Relaxed structures: amorphous Co60Al19B14Si7

A learned potential made each cell by melting and quenching, and DFT then relaxed it at 0 K.

A cell of the glass, with its volume free (Al19B14Co59Si7), relaxed in r2SCAN:
99
Lattice="10.1998 0 0 0 10.1998 0 0 0 10.1998" pbc="T T T"
Al 0.148 7.462 0.173
Al 6.212 10.098 0.269
Co 7.416 2 0.4
Co 7.593 7.916 0.399
Co 6.422 5.676 0.714
Co 5.193 7.946 0.672
B 3.926 9.492 0.749
Co 2.524 8.026 0.818
Al 5.115 2.352 0.928
Co 8.79 3.913 0.867
Co 0.768 9.702 1.292
Al 2.63 1.43 1.489
Co 0.942 3.193 1.454
Co 9.006 6.229 1.548
Al 9.348 1.42 1.584
Al 3.968 6.175 1.623
B 5.211 4.355 1.67
Co 1.398 5.845 1.662
Co 3.31 3.861 1.92
Co 6.915 3.533 2.162
B 10.082 4.667 2.233
Co 4.769 0.315 2.254
B 1.054 7.876 2.27
B 4.138 8.46 2.261
Al 8.961 8.884 2.316
Co 6.972 1.224 2.529
Si 7.065 6.843 2.578
Co 6.528 8.99 2.721
Co 2.506 9.527 2.808
Co 0.801 0.973 3.239
Co 8.311 4.918 3.342
Co 5.445 5.343 3.361
Co 2.655 7.273 3.372
Co 9.645 3.013 3.501
Si 1.831 2.915 3.559
Al 4.974 2.936 3.641
Al 0.276 6.28 3.807
Al 2.947 5.007 3.976
Co 8.752 0.651 4.055
Co 0.512 8.868 4.101
Co 4.49 8.838 4.168
Al 3.487 0.881 4.264
Co 7.326 2.693 4.446
Co 8.413 7.801 4.452
Al 6.203 0.177 4.728
Co 6.194 7.417 4.748
B 8.863 4.097 5.085
Co 7.189 5.295 5.23
Si 2.569 8.632 5.23
Co 4.072 6.601 5.278
Co 0.892 4.122 5.354
Co 3.021 2.875 5.61
Al 1.204 1.052 5.692
Co 5.066 4.439 5.795
Co 1.76 6.49 5.817
Co 9.37 2.408 6
Si 9.24 9.716 5.99
Co 5.221 1.969 6.092
Si 9.884 7.301 6.117
B 3.071 4.909 6.195
Co 7.561 1.019 6.427
Co 3.518 0.153 6.488
B 5.806 6.325 6.593
Co 7.22 8.761 6.593
Al 7.14 3.426 6.704
Al 4.766 8.35 6.674
Co 1.044 9.047 6.765
Co 7.901 6.541 6.917
Al 9.657 4.863 7.186
Co 0.94 2.861 7.497
Co 4.073 6.068 7.722
B 4.344 1.399 7.806
Co 3.914 3.466 7.789
Co 1.912 4.825 7.767
Co 5.756 10.144 7.929
Co 9.872 0.834 7.951
Al 1.702 7.182 8.139
Al 2.162 0.921 8.238
Co 6.239 5.014 8.236
Co 9.078 8.163 8.207
Co 6.176 7.476 8.548
Si 7.727 0.993 8.657
Co 5.886 2.418 8.668
Co 8.383 3.298 8.656
B 7.337 9.063 8.788
Co 3.764 8.643 8.902
Co 0.971 9.196 9.107
Al 8.278 5.838 9.33
Si 0.095 2.653 9.601
B 4.788 6.415 9.621
Co 4.007 0.906 9.722
Co 2.452 3.288 9.724
Co 0.37 4.961 9.706
Co 2.7 5.756 9.796
B 0.317 0.634 9.927
B 6.848 3.856 9.947
Co 4.606 4.398 9.884
Co 8.83 9.774 10.087
B 2.419 9.912 10.162

A cell of the glass, with its volume free (Al19B14Co61Si7), relaxed in r2SCAN:
101
Lattice="10.2539 0 0 0 10.2539 0 0 0 10.2539" pbc="T T T"
Co 2.197 3.025 0.132
Co 3.784 5.321 0.054
Co 10.11 2.871 0.372
Al 0.923 5.149 0.518
Co 0.794 8.541 0.478
Co 6.007 3.686 0.618
Co 4.386 7.638 0.58
Al 1.196 0.729 0.806
Co 5.304 9.821 0.945
B 8.979 1.311 1.046
Al 3.958 1.592 1.276
Al 7.663 5.588 1.513
Co 6.915 0.998 1.559
Co 8.968 9.621 1.637
Co 2.99 9.66 1.603
Co 8.076 3.08 1.732
Co 3.615 3.895 1.74
Co 6.814 7.857 1.76
Al 2.442 7.065 1.872
Al 9.719 7.213 1.935
Al 5.136 5.774 2.085
Co 9.628 4.79 2.399
Si 5.774 2.835 2.717
Co 2.026 1.588 2.823
Co 9.877 1.775 2.826
Al 4.647 8.5 2.884
Al 1.006 9.255 2.916
Al 1.441 4.106 3.055
Co 5.014 0.693 3.261
Co 7.148 4.489 3.542
Co 7.028 9.423 3.477
B 8.912 0.151 3.611
B 7.694 7.221 3.566
B 8.887 3.357 3.678
Co 3.396 5.637 3.735
B 9.26 6.258 3.841
Co 0.962 6.655 3.848
Co 7.54 1.804 3.938
Al 3.535 3.109 3.918
Co 5.87 6.851 4.137
Co 9.289 8.393 4.201
Al 3.014 0.222 4.559
Si 2.968 7.575 4.714
Co 0.399 0.42 4.761
Co 9.889 4.639 4.878
Si 5.215 4.854 4.931
Co 5.444 2.616 5.057
Co 1.579 2.566 5.247
Co 4.822 8.918 5.249
Si 6.109 0.519 5.28
Co 7.948 6.106 5.308
Co 9.407 2.325 5.473
Co 8.335 0.087 5.577
Al 1.92 5.132 5.599
Co 1.354 8.822 5.628
Al 7.48 3.791 5.779
Al 7.203 8.219 5.762
B 3.598 2.357 5.876
Co 4.181 6.425 6.157
Co 10.097 6.951 6.162
B 9.738 9.024 6.155
B 0.315 3.702 6.539
Co 2.042 0.72 6.755
B 5.264 8.016 7.034
Co 9.949 0.746 7.125
Co 4.565 1.089 7.06
Co 7.077 1.895 7.061
Co 4.763 3.738 7.146
Co 6.376 5.852 7.082
Co 1.949 7.085 7.212
Co 3.379 9.052 7.152
Co 8.915 5.076 7.257
Co 6.466 9.836 7.287
Al 2.429 2.982 7.51
Co 8.742 8.955 7.859
Si 3.077 5.279 7.97
Co 9.334 2.84 8.053
Co 0.956 9.137 8.144
B 8.061 0.651 8.226
Co 0.891 4.631 8.293
Co 6.822 7.761 8.287
Al 6.938 3.908 8.478
Co 4.396 7.014 8.538
B 5.055 5.077 8.636
B 7.89 6.064 8.666
Al 10.098 6.812 8.731
Co 1.087 1.688 8.818
Co 4.949 9.278 8.908
Co 3.292 0.952 9.171
Al 5.821 1.236 9.238
Si 4.259 3.194 9.408
Co 9.608 0.456 9.563
Co 2.125 6.797 9.573
B 9.422 8.844 9.737
Si 2.83 8.946 9.681
Co 7.879 2.141 9.764
Co 8.828 4.698 9.856
Co 6.239 6.035 9.922
Co 7.413 9.732 9.897
B 6.177 8.123 10.106
Co 8.297 7.383 10.19

A cell of the glass, with its volume free (Al19B14Co59Si7), relaxed in r2SCAN:
99
Lattice="10.1502 0 0 0 10.1502 0 0 0 10.1502" pbc="T T T"
Al 9.105 6.643 0.088
Co 2.652 1.742 0.41
B 7.132 3.525 0.528
Co 8.983 2.435 0.632
Co 0.691 0.525 0.685
Co 0.755 8.066 0.658
Co 5.212 2.82 0.922
Co 8.443 9.092 0.965
B 1.717 4.643 1.056
Co 2.806 6.471 1.152
Co 7.504 5.451 1.257
Co 2.777 9.423 1.251
Al 6.973 1.075 1.49
Co 9.823 4.682 1.512
Co 5.243 6.337 1.586
B 0.877 6.264 1.688
B 5.962 4.38 1.845
Co 5.516 9.217 1.792
Al 1.027 2.699 1.998
B 3.991 7.878 1.973
Si 7.103 7.54 2.057
Al 3.764 4.325 2.152
Al 3.812 1.525 2.492
Co 7.648 3.349 2.484
Si 0.052 9.332 2.468
Co 9.245 1.263 2.662
Co 9.303 7.195 2.68
Co 1.706 7.753 2.978
Co 1.741 4.946 3.126
B 8.445 5.117 3.073
Co 1.591 0.669 3.198
Co 7.718 9.452 3.214
B 10.149 5.6 3.495
Co 3.728 6.45 3.505
Co 5.387 3.124 3.579
Co 6.444 5.524 3.568
Al 3.495 9.271 3.553
Co 5.572 7.868 3.83
Al 5.684 0.316 3.914
Co 9.708 3.615 3.867
Co 7.435 1.714 4.119
Si 7.716 7.634 4.507
Al 1.914 2.763 4.557
Co 9.679 9.415 4.672
Co 8.794 5.754 4.939
B 2.384 6.155 4.925
Co 3.681 1.009 4.981
Co 7.362 3.837 5.022
Al 9.483 1.668 5.144
Co 3.485 4.434 5.138
Al 0.517 7.288 5.117
B 5.485 4.651 5.182
Co 2.81 8.201 5.446
Co 0.948 4.891 5.496
Al 1.466 0.325 5.674
Si 4.381 6.548 5.665
Si 7.532 9.996 5.722
Co 5.191 8.94 5.809
Al 5.34 2.52 5.913
Co 6.578 6.269 6.019
Co 8.729 7.933 6.428
Co 9.101 4.002 6.59
Co 7.564 1.953 6.654
Co 0.745 2.554 6.83
Co 3.112 2.274 6.884
Co 9.432 0.238 7.09
Co 2.217 6.63 7.112
Co 0.894 8.674 7.138
Co 4.56 4.832 7.335
Al 3.35 9.925 7.258
Al 6.867 4.037 7.525
Al 9.908 6.062 7.485
Co 6.788 8.601 7.494
Co 5.554 0.672 7.574
Al 2.017 4.387 7.643
Co 4.806 7.317 7.754
B 7.561 0.461 7.971
Co 7.513 6.3 8.123
Si 9.159 2.401 8.281
Co 1.377 0.868 8.428
B 5.04 9.143 8.468
Al 4.708 2.716 8.664
Co 8.907 8.435 8.713
B 2.467 2.537 8.79
B 0.75 7.586 8.814
Si 3.347 6.275 9.072
Co 2.492 8.61 9.07
B 0.499 9.37 9.128
Co 6.997 2.095 9.247
Co 8.615 4.402 9.347
Co 8.987 0.523 9.464
Co 1.106 5.761 9.596
Co 6.735 9.722 9.587
Co 0.804 3.262 9.675
Al 5.658 5.083 9.664
Co 3.163 4.202 9.869
Co 6.716 7.417 9.894
Al 4.621 0.489 10.111
Co 4.486 8.098 10.11

A cell of the glass, with its volume free (Al19B14Co61Si7), relaxed in r2SCAN:
101
Lattice="10.249 0 0 0 10.249 0 0 0 10.249" pbc="T T T"
Co 9.733 0.961 0.005
Co 4.403 7.639 0.049
B 9.664 9.022 0.035
B 9.011 2.91 0.095
Co 1.933 0.142 0.233
Al 7.305 7.797 0.343
Si 4.152 9.848 0.371
B 7.64 1.016 0.541
Al 0.998 2.818 0.664
Co 1.217 5.368 0.683
Co 7.142 3.017 1.092
Co 9.593 6.99 1.221
Co 9.359 4.308 1.407
Al 4.806 3.402 1.48
Al 2.516 7.855 1.523
Co 8.288 9.64 1.482
Co 3.512 5.587 1.57
Al 7.371 5.385 1.733
Co 3.453 1.317 1.784
Co 0.403 9.404 1.773
Al 5.335 7.001 2.13
Co 6.277 0.832 2.217
Al 8.856 1.696 2.297
B 2.242 10.006 2.35
Co 2.356 3.624 2.454
B 6.345 9.078 2.526
Co 4.246 9.178 2.533
Co 1.092 1.389 2.64
Co 7.585 7.547 2.701
Al 1.305 6.062 2.918
B 6.406 2.788 2.959
Si 0.201 3.66 3.276
Si 9.754 8.009 3.341
Co 8.035 3.735 3.497
Co 9.31 5.769 3.635
Co 4.555 2.365 3.653
Si 3.882 4.649 3.731
Co 3.534 6.865 3.683
Co 1.855 8.506 3.751
Al 7.942 9.815 3.968
Co 5.368 0.098 4.223
Co 2.993 0.394 4.201
Co 0.179 10.077 4.217
Al 6.91 5.939 4.293
Co 5.714 8.123 4.307
Si 2.104 2.48 4.445
B 3.752 8.73 4.534
Co 7.053 1.74 4.639
Co 9.565 1.909 4.613
Co 5.973 3.791 4.89
Co 1.667 4.805 4.858
Co 8.277 7.716 5.194
Co 4.78 5.817 5.534
Al 0.205 6.764 5.571
Al 9.399 4.096 5.673
Co 3.796 3.524 5.783
Co 4.991 1.476 5.948
Co 2.87 7.314 5.892
Co 6.818 9.881 6.102
Al 1.312 9.085 6.189
Co 4.32 9.294 6.38
Co 0.302 0.99 6.502
Al 2.758 1.038 6.49
Co 7.324 5.263 6.536
Al 6.211 7.514 6.49
Co 1.384 3.073 6.579
Co 8.27 1.637 6.675
B 0.9 5.054 6.8
Co 8.999 9.225 6.827
Co 6.299 3.054 7.098
Co 2.927 5.213 7.091
B 8.355 6.966 7.109
B 8.194 3.606 7.46
Si 5.267 4.999 7.698
Co 1.272 6.928 7.746
Co 6.107 0.871 7.854
Co 9.392 5.332 7.895
Co 4.268 7.019 7.888
Co 3.525 2.992 7.993
B 9.384 0.841 8.182
Co 9.816 2.872 8.402
Co 3.921 0.644 8.541
Al 2.782 8.814 8.501
Co 0.405 9.567 8.522
Co 6.804 6.725 8.593
Al 1.552 1.593 8.652
Co 1.401 4.414 8.662
Al 5.608 8.943 8.652
Co 9.121 7.635 8.835
Co 7.697 2.097 9.033
Co 7.952 9.859 9.132
Co 5.42 3.183 9.272
Al 7.586 4.556 9.415
B 0.163 6.177 9.445
Si 2.839 6.159 9.522
B 9.955 4.476 9.771
B 3.654 1.866 10.049
Co 1.066 7.847 10.026
Co 5.712 1.154 10.226
Co 3.079 3.806 10.159
Co 5.393 5.389 10.207
